Relaxed surfaces of La4Co3O9 (Pnma)

Miller indices refer to the conventional cell with roughly a = 5.5 Å, b = 28.5 Å, c = 5.7 Å. A slab's termination, or an adsorbate's site, needn't be the most stable one. Unless it was free, the lattice is the bulk crystal's, which may come from another functional.

A (100) slab with OH added as an adsorbate (Co24HLa32O73, net moment 1 μB), relaxed in r2SCAN+U with the first 36 atoms held:
130
Lattice="5.6997 0 0 0 28.3974 0 0 0 26.503" pbc="T T F"
O 3.815 2.969 6.719
O 3.814 11.225 6.719
O 4.806 17.482 6.894
O 4.797 25.1 6.89
Co 5.551 2.895 7.708
Co 5.551 11.299 7.708
O 5.044 21.297 7.827
La 3.071 4.828 7.88
La 3.068 9.367 7.88
Co 3.043 17.483 7.879
Co 3.037 25.127 7.89
O 0.337 0.895 8.009
La 2.783 1.297 7.982
La 2.787 12.9 7.981
O 0.339 13.298 8.007
La 5.564 15.627 7.996
La 5.555 26.962 7.991
O 2.264 7.098 8.141
La 0.086 19.178 8.136
La 0.088 23.416 8.134
O 5.303 5.352 8.162
Co 0.325 7.101 8.215
O 5.302 8.85 8.158
O 3.24 15.189 8.17
O 2.458 19.493 8.239
O 2.465 23.115 8.233
O 3.234 27.404 8.176
Co 3.17 21.303 8.365
O 1.53 3.282 8.808
O 1.53 10.915 8.81
O 1.37 17.122 9.061
O 1.353 25.478 9.057
O 4.363 2.888 9.341
O 4.364 11.312 9.342
O 4.184 17.582 9.535
O 4.178 25.03 9.541
Co 2.497 7.098 10.236
O 2.485 0.888 10.536
Co 2.798 3.085 10.531
O 3.187 5.299 10.538
O 3.168 8.908 10.546
La 5.539 9.372 10.544
Co 2.785 11.13 10.528
O 2.48 13.319 10.524
O 3.477 21.304 10.497
La 0.068 1.366 10.626
La 5.549 4.809 10.551
La 0.067 12.84 10.617
La 2.944 15.625 10.603
La 2.945 26.976 10.611
O 5.367 15.126 10.682
Co 0.048 17.32 10.695
Co 0.048 25.279 10.702
O 5.368 27.481 10.694
O 0.556 7.092 10.772
La 2.762 19.095 10.764
O 0.409 19.531 10.753
O 0.413 23.07 10.756
La 2.766 23.51 10.772
Co 5.369 21.301 11.104
O 1.241 10.926 11.737
O 1.305 3.285 11.804
O 1.579 17.133 11.943
O 1.583 25.472 11.947
O 4.16 2.945 12.017
O 4.114 11.276 12.053
O 4.45 17.483 12.262
O 4.461 25.129 12.277
Co 0.326 7.081 12.893
La 2.965 4.894 13.247
O 5.286 8.856 13.243
La 2.929 9.313 13.216
O 5.12 21.297 13.198
O 0.309 0.956 13.27
Co 5.664 3.129 13.314
O 5.327 5.302 13.254
Co 5.644 11.078 13.304
O 0.325 13.271 13.329
La 2.734 1.42 13.354
La 2.745 12.773 13.399
La 5.619 15.56 13.389
La 5.627 27.067 13.374
O 3.214 27.518 13.438
O 2.222 7.106 13.459
O 3.209 15.076 13.466
Co 2.902 17.27 13.468
La 0.147 19.026 13.454
O 2.506 19.507 13.476
O 2.539 23.127 13.472
La 0.159 23.572 13.467
Co 2.91 25.338 13.478
Co 3.199 21.311 13.785
O 1.509 10.809 14.459
O 1.513 3.388 14.612
O 1.327 17.079 14.654
O 1.321 25.534 14.668
O 4.262 2.906 14.818
O 4.328 11.265 14.937
O 4.154 17.47 15.18
O 4.172 25.143 15.226
Co 2.514 7.104 15.59
O 2.364 0.942 15.727
O 3.3 5.34 15.656
O 3.227 8.907 15.76
La 5.6 9.203 15.848
O 2.453 13.196 15.832
O 0.426 22.976 15.809
O 0.365 19.492 15.875
O 3.426 21.309 15.877
Co 5.363 21.252 15.851
La 5.593 4.949 15.996
La 0.126 12.765 16.001
O 5.357 15.101 15.994
La 2.904 15.493 16.02
La 2.891 27.129 16.009
O 5.333 27.591 15.992
La 0.092 1.494 16.093
Co 2.77 3.226 16.069
Co 2.646 10.906 16.117
La 2.626 19.024 16.113
La 2.613 23.586 16.137
O 0.643 7.05 16.168
Co 0.141 17.114 16.287
Co 0.134 25.602 16.304
O 0.87 10.892 17.094
O 1.285 3.302 17.16
O 1.892 17.172 17.275
O 1.84 25.457 17.291
O 4.13 3.027 17.427
H 3.694 3.097 18.281

A (100) slab with OH added as an adsorbate (Co24HLa32O73, net moment 1 μB), relaxed in r2SCAN+U with the first 36 atoms held:
130
Lattice="5.6997 0 0 0 28.3974 0 0 0 26.503" pbc="T T F"
O 3.815 2.969 6.719
O 3.814 11.225 6.719
O 4.806 17.482 6.894
O 4.797 25.1 6.89
Co 5.551 2.895 7.708
Co 5.551 11.299 7.708
O 5.044 21.297 7.827
La 3.071 4.828 7.88
La 3.068 9.367 7.88
Co 3.043 17.483 7.879
Co 3.037 25.127 7.89
O 0.337 0.895 8.009
La 2.783 1.297 7.982
La 2.787 12.9 7.981
O 0.339 13.298 8.007
La 5.564 15.627 7.996
La 5.555 26.962 7.991
O 2.264 7.098 8.141
La 0.086 19.178 8.136
La 0.088 23.416 8.134
O 5.303 5.352 8.162
Co 0.325 7.101 8.215
O 5.302 8.85 8.158
O 3.24 15.189 8.17
O 2.458 19.493 8.239
O 2.465 23.115 8.233
O 3.234 27.404 8.176
Co 3.17 21.303 8.365
O 1.53 3.282 8.808
O 1.53 10.915 8.81
O 1.37 17.122 9.061
O 1.353 25.478 9.057
O 4.363 2.888 9.341
O 4.364 11.312 9.342
O 4.184 17.582 9.535
O 4.178 25.03 9.541
Co 2.497 7.096 10.233
O 2.483 0.886 10.528
Co 2.791 3.078 10.525
La 5.54 4.813 10.55
O 3.179 5.297 10.542
La 5.539 9.369 10.545
Co 2.787 11.126 10.531
O 2.482 13.315 10.528
O 3.48 21.304 10.506
La 0.065 1.364 10.623
O 3.17 8.903 10.552
La 0.069 12.834 10.618
La 2.946 15.623 10.602
La 2.942 26.981 10.608
O 5.368 15.121 10.683
Co 0.049 17.317 10.697
Co 0.045 25.288 10.7
O 5.363 27.478 10.686
O 0.561 7.095 10.782
La 2.765 19.093 10.77
O 0.408 19.534 10.763
O 0.41 23.071 10.762
La 2.765 23.515 10.773
Co 5.368 21.304 11.115
O 1.241 10.92 11.739
O 1.283 3.286 11.776
O 1.583 17.125 11.943
O 1.579 25.475 11.948
O 4.145 2.933 12.014
O 4.114 11.267 12.06
O 4.453 17.469 12.265
O 4.451 25.135 12.272
Co 0.324 7.077 12.9
La 2.946 4.871 13.24
O 5.286 8.852 13.25
La 2.929 9.294 13.223
O 5.13 21.307 13.228
O 0.32 0.941 13.278
Co 5.655 3.123 13.298
O 5.29 5.317 13.254
Co 5.645 11.067 13.307
O 0.324 13.261 13.331
La 2.731 1.433 13.375
La 2.747 12.765 13.403
La 5.623 15.553 13.385
La 5.62 27.068 13.385
O 2.216 7.086 13.501
O 3.208 15.073 13.478
Co 2.906 17.268 13.472
La 0.155 19.025 13.454
O 2.525 19.499 13.457
O 2.53 23.124 13.468
La 0.158 23.591 13.459
Co 2.905 25.348 13.477
O 3.205 27.529 13.466
Co 3.193 21.31 13.776
O 1.515 10.798 14.461
O 1.473 3.38 14.558
O 1.324 17.083 14.654
O 1.324 25.538 14.664
O 4.258 2.912 14.797
O 4.327 11.247 14.947
O 4.157 17.478 15.197
O 4.161 25.16 15.217
Co 2.509 7.068 15.619
O 3.263 5.272 15.725
O 2.413 0.996 15.797
O 3.23 8.875 15.768
O 2.452 13.195 15.832
O 0.388 19.554 15.837
Co 5.362 21.305 15.778
O 0.396 23.05 15.834
La 5.602 9.185 15.854
O 3.423 21.313 15.868
La 5.605 4.918 15.98
La 0.129 12.752 16.002
O 5.352 15.086 15.989
La 2.905 15.492 16.019
La 2.893 27.138 16.02
O 5.359 27.58 15.993
La 0.101 1.488 16.08
Co 2.77 3.254 16.141
Co 2.648 10.885 16.12
La 2.62 19.034 16.12
La 2.616 23.593 16.127
O 0.632 7.033 16.188
Co 0.139 17.091 16.289
Co 0.138 25.558 16.296
O 0.878 10.88 17.095
O 1.31 3.314 17.179
O 1.875 17.171 17.276
O 1.86 25.46 17.285
O 4.305 3.031 17.422
H 4.063 3.15 18.342

A (100) slab with OH added as an adsorbate (Co24HLa32O73, net moment 1 μB), relaxed in r2SCAN+U with the first 36 atoms held:
130
Lattice="5.6997 0 0 0 28.3974 0 0 0 26.503" pbc="T T F"
O 3.815 2.969 6.719
O 3.814 11.225 6.719
O 4.806 17.482 6.894
O 4.797 25.1 6.89
Co 5.551 2.895 7.708
Co 5.551 11.299 7.708
O 5.044 21.297 7.827
La 3.071 4.828 7.88
La 3.068 9.367 7.88
Co 3.043 17.483 7.879
Co 3.037 25.127 7.89
O 0.337 0.895 8.009
La 2.783 1.297 7.982
La 2.787 12.9 7.981
O 0.339 13.298 8.007
La 5.564 15.627 7.996
La 5.555 26.962 7.991
O 2.264 7.098 8.141
La 0.086 19.178 8.136
La 0.088 23.416 8.134
O 5.303 5.352 8.162
Co 0.325 7.101 8.215
O 5.302 8.85 8.158
O 3.24 15.189 8.17
O 2.458 19.493 8.239
O 2.465 23.115 8.233
O 3.234 27.404 8.176
Co 3.17 21.303 8.365
O 1.53 3.282 8.808
O 1.53 10.915 8.81
O 1.37 17.122 9.061
O 1.353 25.478 9.057
O 4.363 2.888 9.341
O 4.364 11.312 9.342
O 4.184 17.582 9.535
O 4.178 25.03 9.541
Co 2.497 7.097 10.235
O 2.483 0.887 10.535
Co 2.797 3.081 10.531
La 5.549 4.806 10.549
O 3.187 5.298 10.542
O 3.168 8.907 10.545
La 5.538 9.369 10.543
Co 2.786 11.129 10.528
O 2.481 13.317 10.526
O 3.481 21.3 10.505
La 0.067 1.363 10.624
La 0.069 12.836 10.615
La 2.945 15.623 10.6
La 2.943 26.972 10.604
O 5.366 15.122 10.68
Co 0.048 17.316 10.696
Co 0.047 25.283 10.698
O 5.367 27.481 10.689
O 0.555 7.089 10.772
La 2.764 19.09 10.769
O 0.409 19.53 10.763
O 0.411 23.064 10.756
La 2.766 23.507 10.778
Co 5.369 21.299 11.114
O 1.242 10.921 11.737
O 1.302 3.278 11.804
O 1.579 17.122 11.945
O 1.578 25.467 11.944
O 4.158 2.94 12.017
O 4.115 11.273 12.053
O 4.45 17.468 12.263
O 4.453 25.124 12.266
Co 0.325 7.077 12.893
La 2.964 4.89 13.239
O 5.283 8.852 13.242
La 2.926 9.31 13.214
O 5.129 21.301 13.227
O 0.302 0.955 13.285
Co 5.66 3.126 13.315
O 5.328 5.297 13.257
Co 5.643 11.074 13.302
O 0.325 13.268 13.323
La 2.734 1.411 13.357
La 2.745 12.77 13.4
La 5.622 15.555 13.384
La 5.619 27.066 13.381
O 3.214 27.514 13.428
O 2.221 7.106 13.457
O 3.208 15.074 13.479
Co 2.905 17.266 13.472
La 0.154 19.021 13.454
O 2.523 19.493 13.455
O 2.526 23.114 13.462
La 0.154 23.586 13.457
Co 2.905 25.336 13.47
Co 3.192 21.302 13.773
O 1.505 10.809 14.461
O 1.518 3.385 14.604
O 1.325 17.081 14.657
O 1.321 25.534 14.659
O 4.258 2.899 14.819
O 4.323 11.261 14.935
O 4.158 17.475 15.195
O 4.159 25.133 15.201
Co 2.508 7.1 15.588
O 2.349 0.916 15.725
O 3.295 5.336 15.654
O 3.225 8.902 15.76
La 5.597 9.195 15.846
O 2.451 13.194 15.834
O 0.389 19.549 15.838
Co 5.363 21.298 15.778
O 0.392 23.045 15.834
O 3.424 21.303 15.866
La 5.586 4.938 15.993
La 0.125 12.755 16.001
O 5.352 15.088 15.992
La 2.904 15.49 16.02
La 2.885 27.108 16.015
O 5.333 27.556 15.997
La 0.088 1.467 16.087
Co 2.762 3.236 16.066
Co 2.644 10.899 16.117
La 2.62 19.027 16.12
La 2.614 23.575 16.126
O 0.637 7.045 16.167
Co 0.139 17.088 16.291
Co 0.129 25.533 16.291
O 1.267 3.291 17.148
O 0.871 10.885 17.095
O 1.875 17.166 17.28
O 1.848 25.43 17.286
O 4.117 3.023 17.418
H 3.681 3.074 18.273

A (100) slab with O added as an adsorbate (Co24La32O73, net moment 4 μB), relaxed in r2SCAN+U with the first 36 atoms held:
129
Lattice="5.6997 0 0 0 28.3974 0 0 0 26.503" pbc="T T F"
O 3.815 2.969 6.719
O 3.814 11.225 6.719
O 4.806 17.482 6.894
O 4.797 25.1 6.89
Co 5.551 2.895 7.708
Co 5.551 11.299 7.708
O 5.044 21.297 7.827
La 3.071 4.828 7.88
La 3.068 9.367 7.88
Co 3.043 17.483 7.879
Co 3.037 25.127 7.89
O 0.337 0.895 8.009
La 2.783 1.297 7.982
La 2.787 12.9 7.981
O 0.339 13.298 8.007
La 5.564 15.627 7.996
La 5.555 26.962 7.991
O 2.264 7.098 8.141
La 0.086 19.178 8.136
La 0.088 23.416 8.134
O 5.303 5.352 8.162
Co 0.325 7.101 8.215
O 5.302 8.85 8.158
O 3.24 15.189 8.17
O 2.458 19.493 8.239
O 2.465 23.115 8.233
O 3.234 27.404 8.176
Co 3.17 21.303 8.365
O 1.53 3.282 8.808
O 1.53 10.915 8.81
O 1.37 17.122 9.061
O 1.353 25.478 9.057
O 4.363 2.888 9.341
O 4.364 11.312 9.342
O 4.184 17.582 9.535
O 4.178 25.03 9.541
Co 2.494 7.093 10.237
O 2.545 0.893 10.532
La 0.064 1.353 10.531
Co 2.793 3.082 10.543
O 3.19 5.304 10.543
Co 2.788 11.117 10.537
O 2.481 13.311 10.533
O 3.475 21.326 10.51
La 5.543 4.809 10.55
O 3.171 8.898 10.556
La 5.539 9.359 10.555
La 0.07 12.827 10.62
La 2.944 15.622 10.606
La 2.972 26.978 10.594
O 5.376 27.43 10.581
O 5.369 15.12 10.693
Co 0.047 17.321 10.697
Co 0.052 25.297 10.715
O 0.569 7.087 10.828
La 2.762 19.104 10.767
O 0.405 19.546 10.759
O 0.426 23.088 10.801
La 2.777 23.539 10.795
Co 5.364 21.315 11.121
O 1.235 10.916 11.739
O 1.268 3.367 11.77
O 1.586 17.142 11.934
O 1.579 25.523 12.014
O 4.095 2.984 12.087
O 4.113 11.244 12.071
O 4.448 17.477 12.267
O 4.434 25.124 12.291
O 0.296 0.971 12.781
Co 0.347 7.051 12.94
La 2.944 4.822 13.228
La 2.941 9.26 13.24
O 5.095 21.311 13.221
La 2.632 1.326 13.328
Co 5.653 3.005 13.32
O 5.299 8.829 13.259
Co 5.648 11.046 13.317
O 0.317 13.246 13.344
La 0.016 27.166 13.326
O 5.331 5.282 13.38
La 2.745 12.752 13.404
La 5.613 15.545 13.383
O 2.244 7.046 13.538
O 3.2 15.071 13.464
Co 2.895 17.275 13.469
La 0.138 19.035 13.451
O 2.505 19.528 13.475
La 0.14 23.604 13.455
O 3.362 27.521 13.475
O 2.553 23.194 13.56
Co 2.927 25.443 13.561
Co 3.171 21.342 13.805
O 1.629 3.183 14.496
O 1.528 10.771 14.461
O 1.304 17.088 14.64
O 1.211 25.462 14.762
O 4.38 2.816 14.986
O 4.332 11.218 14.965
O 1.156 0.062 15.056
O 4.127 17.477 15.194
O 4.119 25.307 15.354
Co 2.536 6.986 15.657
O 3.178 5.097 15.797
O 3.244 8.813 15.774
O 2.446 13.197 15.816
Co 5.303 21.274 15.806
O 0.387 22.981 15.807
La 5.629 4.895 15.855
La 5.618 9.161 15.868
O 0.339 19.525 15.852
O 3.363 21.356 15.899
La 0.132 12.743 16.003
O 5.344 15.085 15.977
La 2.891 15.494 16.01
Co 2.726 3.084 16.069
Co 2.657 10.85 16.122
La 2.592 19.042 16.117
La 2.523 23.635 16.125
O 0.646 7.019 16.169
La 2.775 27.312 16.247
Co 0.118 17.101 16.277
Co 0.03 25.741 16.29
La 5.625 1.314 16.491
O 3.112 1.345 16.676
O 5.046 27.341 16.946
O 1.112 3.262 17.048
O 0.899 10.872 17.095
O 1.861 17.177 17.264
O 1.554 25.545 17.312

A (100) slab with O added as an adsorbate (Co24La32O73), relaxed in r2SCAN+U with the first 36 atoms held:
129
Lattice="5.6997 0 0 0 28.3974 0 0 0 26.503" pbc="T T F"
O 3.815 2.969 6.719
O 3.814 11.225 6.719
O 4.806 17.482 6.894
O 4.797 25.1 6.89
Co 5.551 2.895 7.708
Co 5.551 11.299 7.708
O 5.044 21.297 7.827
La 3.071 4.828 7.88
La 3.068 9.367 7.88
Co 3.043 17.483 7.879
Co 3.037 25.127 7.89
O 0.337 0.895 8.009
La 2.783 1.297 7.982
La 2.787 12.9 7.981
O 0.339 13.298 8.007
La 5.564 15.627 7.996
La 5.555 26.962 7.991
O 2.264 7.098 8.141
La 0.086 19.178 8.136
La 0.088 23.416 8.134
O 5.303 5.352 8.162
Co 0.325 7.101 8.215
O 5.302 8.85 8.158
O 3.24 15.189 8.17
O 2.458 19.493 8.239
O 2.465 23.115 8.233
O 3.234 27.404 8.176
Co 3.17 21.303 8.365
O 1.53 3.282 8.808
O 1.53 10.915 8.81
O 1.37 17.122 9.061
O 1.353 25.478 9.057
O 4.363 2.888 9.341
O 4.364 11.312 9.342
O 4.184 17.582 9.535
O 4.178 25.03 9.541
Co 2.496 7.088 10.238
O 2.543 0.896 10.528
La 0.056 1.338 10.547
Co 2.796 3.083 10.536
O 3.187 5.299 10.545
Co 2.791 11.116 10.539
O 2.486 13.313 10.535
O 3.483 21.331 10.511
O 5.362 27.421 10.536
La 5.544 4.797 10.56
O 3.174 8.895 10.559
La 5.543 9.354 10.553
La 0.073 12.826 10.621
La 2.95 15.622 10.606
La 2.964 26.993 10.591
O 5.375 15.124 10.696
Co 0.054 17.328 10.698
Co 0.031 25.334 10.717
O 0.571 7.084 10.824
La 2.769 19.107 10.769
O 0.407 19.567 10.765
O 0.396 23.126 10.799
La 2.75 23.53 10.765
Co 5.37 21.34 11.132
O 1.235 10.916 11.733
O 1.29 3.336 11.79
O 1.602 17.15 11.93
O 1.523 25.544 12.046
O 4.13 2.992 12.055
O 4.115 11.242 12.076
O 4.472 17.489 12.273
O 4.326 25.115 12.264
O 0.263 0.928 12.809
Co 0.356 7.048 12.936
La 2.947 4.793 13.235
La 2.95 9.249 13.238
O 5.14 21.365 13.241
La 2.674 1.327 13.314
Co 5.681 2.985 13.329
O 5.313 8.831 13.26
Co 5.659 11.046 13.316
O 0.327 13.252 13.338
O 3.347 27.444 13.349
O 5.322 5.289 13.353
La 2.758 12.757 13.404
La 5.634 15.555 13.377
O 2.539 19.539 13.444
O 2.257 7.026 13.539
O 3.214 15.088 13.464
Co 2.917 17.29 13.466
La 0.162 19.059 13.454
O 2.532 23.193 13.473
La 0.138 23.655 13.481
Co 2.937 25.445 13.494
La 0.046 27.209 13.537
Co 3.192 21.36 13.774
O 1.62 3.174 14.538
O 1.548 10.779 14.454
O 1.324 17.117 14.637
O 1.461 25.524 14.708
O 4.41 2.76 14.896
O 1.411 0.174 15.042
O 4.347 11.223 14.971
O 4.189 25.161 15.108
O 4.164 17.504 15.2
Co 2.537 6.98 15.649
O 3.172 5.085 15.842
O 3.257 8.805 15.761
O 2.458 13.221 15.804
O 0.41 19.622 15.815
Co 5.372 21.368 15.768
La 5.597 4.91 15.859
La 5.63 9.162 15.867
O 3.43 21.349 15.854
O 0.386 23.132 15.856
La 0.155 12.746 16
O 5.362 15.091 15.965
La 2.915 15.507 16.001
Co 2.675 10.838 16.117
La 2.625 19.064 16.116
La 2.643 23.644 16.14
Co 2.679 3.1 16.184
O 0.656 7.032 16.167
Co 0.147 17.087 16.278
Co 0.101 25.502 16.333
La 2.809 27.256 16.307
La 5.629 1.363 16.446
O 5.117 27.37 16.502
O 3.189 1.476 16.876
O 0.929 3.337 17.129
O 0.924 10.876 17.09
O 1.875 17.189 17.257
O 1.836 25.418 17.351

A (100) slab with O added as an adsorbate (Co24La32O73, net moment 2 μB), relaxed in r2SCAN+U with the first 36 atoms held:
129
Lattice="5.6997 0 0 0 28.3974 0 0 0 26.503" pbc="T T F"
O 3.815 2.969 6.719
O 3.814 11.225 6.719
O 4.806 17.482 6.894
O 4.797 25.1 6.89
Co 5.551 2.895 7.708
Co 5.551 11.299 7.708
O 5.044 21.297 7.827
La 3.071 4.828 7.88
La 3.068 9.367 7.88
Co 3.043 17.483 7.879
Co 3.037 25.127 7.89
O 0.337 0.895 8.009
La 2.783 1.297 7.982
La 2.787 12.9 7.981
O 0.339 13.298 8.007
La 5.564 15.627 7.996
La 5.555 26.962 7.991
O 2.264 7.098 8.141
La 0.086 19.178 8.136
La 0.088 23.416 8.134
O 5.303 5.352 8.162
Co 0.325 7.101 8.215
O 5.302 8.85 8.158
O 3.24 15.189 8.17
O 2.458 19.493 8.239
O 2.465 23.115 8.233
O 3.234 27.404 8.176
Co 3.17 21.303 8.365
O 1.53 3.282 8.808
O 1.53 10.915 8.81
O 1.37 17.122 9.061
O 1.353 25.478 9.057
O 4.363 2.888 9.341
O 4.364 11.312 9.342
O 4.184 17.582 9.535
O 4.178 25.03 9.541
Co 2.494 7.093 10.238
O 2.545 0.892 10.519
La 0.065 1.356 10.527
Co 2.793 3.078 10.541
O 3.185 5.302 10.539
Co 2.789 11.119 10.536
O 2.482 13.313 10.531
O 3.474 21.33 10.514
La 5.54 4.812 10.551
O 3.172 8.9 10.556
La 5.541 9.36 10.552
La 0.071 12.828 10.619
La 2.945 15.622 10.605
La 2.971 26.985 10.592
O 5.373 27.431 10.578
O 5.369 15.12 10.691
Co 0.048 17.319 10.696
Co 0.052 25.312 10.715
O 0.568 7.091 10.825
La 2.764 19.104 10.768
O 0.403 19.549 10.759
O 0.42 23.094 10.804
La 2.774 23.546 10.793
Co 5.364 21.319 11.122
O 1.237 10.918 11.739
O 1.258 3.352 11.75
O 1.587 17.143 11.934
O 1.578 25.533 12.016
O 4.081 2.978 12.097
O 4.116 11.25 12.07
O 4.449 17.474 12.265
O 4.433 25.15 12.291
O 0.292 0.963 12.773
Co 0.342 7.054 12.938
La 2.931 4.828 13.224
La 2.943 9.265 13.233
O 5.103 21.318 13.233
Co 5.655 2.991 13.319
O 5.3 8.833 13.258
Co 5.651 11.051 13.317
O 0.32 13.249 13.344
La 0.01 27.187 13.343
La 2.62 1.353 13.352
O 5.33 5.278 13.353
La 2.748 12.753 13.407
La 5.615 15.545 13.383
La 0.143 19.034 13.444
La 0.138 23.622 13.439
O 2.243 7.057 13.524
O 3.199 15.073 13.467
Co 2.897 17.274 13.468
O 2.511 19.526 13.459
O 2.546 23.191 13.541
O 3.359 27.532 13.529
Co 2.923 25.448 13.562
Co 3.168 21.343 13.786
O 1.599 3.243 14.479
O 1.531 10.775 14.46
O 1.305 17.093 14.639
O 1.212 25.475 14.755
O 4.372 2.744 15.027
O 4.337 11.221 14.965
O 1.174 0.124 15.083
O 4.129 17.48 15.194
O 4.106 25.267 15.351
Co 2.561 6.989 15.641
La 5.653 4.877 15.82
O 3.263 5.135 15.77
O 3.252 8.821 15.771
O 2.448 13.199 15.818
O 0.348 19.543 15.837
Co 5.303 21.288 15.758
O 0.369 23.011 15.804
La 5.627 9.151 15.859
O 3.362 21.352 15.883
La 0.137 12.74 16.006
O 5.345 15.083 15.974
La 2.893 15.495 16.01
Co 2.741 3.029 16.141
O 0.665 7.002 16.135
Co 2.663 10.844 16.121
La 2.591 19.045 16.114
La 2.518 23.615 16.118
La 2.76 27.291 16.236
Co 0.12 17.099 16.275
Co 0.018 25.681 16.283
La 5.594 1.271 16.573
O 3.168 1.284 16.818
O 5.05 27.315 16.896
O 1.148 3.228 17.098
O 0.904 10.862 17.092
O 1.858 17.177 17.262
O 1.54 25.527 17.307

A (100) slab with O added as an adsorbate (Co24La32O73, net moment 2 μB), relaxed in r2SCAN+U with the first 36 atoms held:
129
Lattice="5.6997 0 0 0 28.3974 0 0 0 26.503" pbc="T T F"
O 3.815 2.969 6.719
O 3.814 11.225 6.719
O 4.806 17.482 6.894
O 4.797 25.1 6.89
Co 5.551 2.895 7.708
Co 5.551 11.299 7.708
O 5.044 21.297 7.827
La 3.071 4.828 7.88
La 3.068 9.367 7.88
Co 3.043 17.483 7.879
Co 3.037 25.127 7.89
O 0.337 0.895 8.009
La 2.783 1.297 7.982
La 2.787 12.9 7.981
O 0.339 13.298 8.007
La 5.564 15.627 7.996
La 5.555 26.962 7.991
O 2.264 7.098 8.141
La 0.086 19.178 8.136
La 0.088 23.416 8.134
O 5.303 5.352 8.162
Co 0.325 7.101 8.215
O 5.302 8.85 8.158
O 3.24 15.189 8.17
O 2.458 19.493 8.239
O 2.465 23.115 8.233
O 3.234 27.404 8.176
Co 3.17 21.303 8.365
O 1.53 3.282 8.808
O 1.53 10.915 8.81
O 1.37 17.122 9.061
O 1.353 25.478 9.057
O 4.363 2.888 9.341
O 4.364 11.312 9.342
O 4.184 17.582 9.535
O 4.178 25.03 9.541
Co 2.488 7.083 10.24
O 2.534 0.918 10.544
Co 2.795 3.08 10.54
La 5.531 4.817 10.542
O 3.156 5.276 10.525
O 3.166 8.889 10.548
Co 2.786 11.112 10.533
O 2.483 13.306 10.536
O 3.478 21.317 10.503
La 0.071 1.375 10.563
La 5.535 9.356 10.556
La 0.071 12.826 10.617
La 2.946 15.621 10.607
La 2.99 26.996 10.617
O 5.414 27.458 10.626
O 5.37 15.116 10.684
Co 0.048 17.316 10.694
Co 0.063 25.29 10.707
O 0.558 7.084 10.823
La 2.762 19.1 10.767
O 0.407 19.537 10.755
O 0.429 23.079 10.788
La 2.783 23.534 10.789
Co 5.368 21.306 11.113
O 1.233 10.909 11.735
O 1.268 3.327 11.81
O 1.583 17.132 11.934
O 4.201 3.063 12.014
O 1.604 25.518 11.983
O 4.111 11.224 12.068
O 4.446 17.466 12.262
O 4.462 25.116 12.281
O 0.081 1.151 12.92
Co 0.365 7.016 12.939
Co 5.664 3.08 13.227
La 2.939 9.251 13.233
O 5.1 21.292 13.208
La 2.922 4.772 13.267
O 5.401 5.177 13.298
O 5.302 8.792 13.255
Co 5.647 11.043 13.312
O 0.315 13.241 13.335
La 0.049 27.189 13.275
La 2.744 12.746 13.397
La 5.614 15.54 13.382
La 0.138 19.023 13.447
La 0.149 23.593 13.43
O 3.403 27.519 13.353
La 2.745 1.348 13.482
O 2.274 7.019 13.497
O 3.2 15.062 13.46
Co 2.895 17.267 13.467
O 2.504 19.512 13.468
O 2.562 23.173 13.526
Co 2.942 25.447 13.538
Co 3.175 21.326 13.786
O 1.442 3.188 14.456
O 1.524 10.766 14.453
O 4.402 2.913 14.638
O 1.305 17.077 14.641
O 1.211 25.439 14.711
O 1.265 28.385 14.928
O 4.33 11.216 14.953
O 4.129 17.469 15.189
O 4.105 25.309 15.327
Co 2.516 7.005 15.628
O 3.165 5.142 15.792
O 3.229 8.824 15.759
O 2.444 13.188 15.81
Co 5.306 21.265 15.794
O 0.379 22.979 15.787
La 5.553 4.892 15.869
La 5.604 9.168 15.862
O 0.34 19.514 15.852
O 3.366 21.34 15.881
La 0.129 12.742 16
O 5.344 15.081 15.978
La 2.892 15.487 16.009
O 0.622 7.022 16.091
Co 2.65 10.855 16.114
La 2.594 19.033 16.114
La 2.524 23.619 16.094
La 5.585 1.334 16.235
Co 2.581 3.157 16.195
Co 0.034 25.708 16.246
Co 0.12 17.1 16.276
La 2.789 27.282 16.271
O 3.228 1.274 16.392
O 5.096 27.342 16.85
O 0.812 3.24 17.124
O 0.893 10.874 17.091
O 1.865 17.168 17.262
O 1.541 25.497 17.288
